Relaxed structures from a DFT study of perovskite KNbO3; (001) film at +1% biaxial strain

They can include metastable forms, forms that only their symmetry keeps from distorting, and reference structures, such as a clean host or a free molecule. Many lattices were held, and may come from another functional. Learned potentials proposed many of the starting structures, and made any amorphous part.

A crystal, started in the perovskite structure (KNbO3), loosely relaxed in PBEsol while clamped as a (001) film:
{"group": "Pmc2_1", "cell": {"a": 3.952, "b": 4.045, "c": 8.09}, "sites": [["K", "2a", 0, 0.0037, 0.0047], ["Nb", "2b", 0.5, 0.4767, 0.2614], ["O", "2a", 0, 0.4862, 0.7428], ["O", "2b", 0.5, 0.0113, 0.2462], ["O", "2b", 0.5, 0.4998, 0.4931]]}

A crystal, started in the perovskite structure (KNbO3), relaxed in PBEsol while clamped as a (001) film:
{"group": "Amm2", "cell": {"a": 3.953, "b": 5.72, "c": 5.72}, "sites": [["K", "2a", 0, 0, 0.0103], ["Nb", "2b", 0.5, 0, 0.5236], ["O", "2a", 0, 0, 0.4871], ["O", "4e", 0.5, 0.2467, 0.7408]]}

A crystal, started in the perovskite structure (KNbO3), relaxed in r2SCAN+rVV10 while clamped as a (001) film:
{"group": "Amm2", "cell": {"a": 3.955, "b": 5.723, "c": 5.723}, "sites": [["K", "2a", 0, 0, 0.0099], ["Nb", "2b", 0.5, 0, 0.5242], ["O", "2a", 0, 0, 0.4872], ["O", "4e", 0.5, 0.2465, 0.7406]]}

A crystal, started in the perovskite structure (KNbO3), relaxed in LDA while clamped as a (001) film:
{"group": "Amm2", "cell": {"a": 3.927, "b": 5.662, "c": 5.662}, "sites": [["K", "2a", 0, 0, 0.0095], ["Nb", "2b", 0.5, 0, 0.52], ["O", "2a", 0, 0, 0.4878], ["O", "4e", 0.5, 0.2485, 0.7426]]}
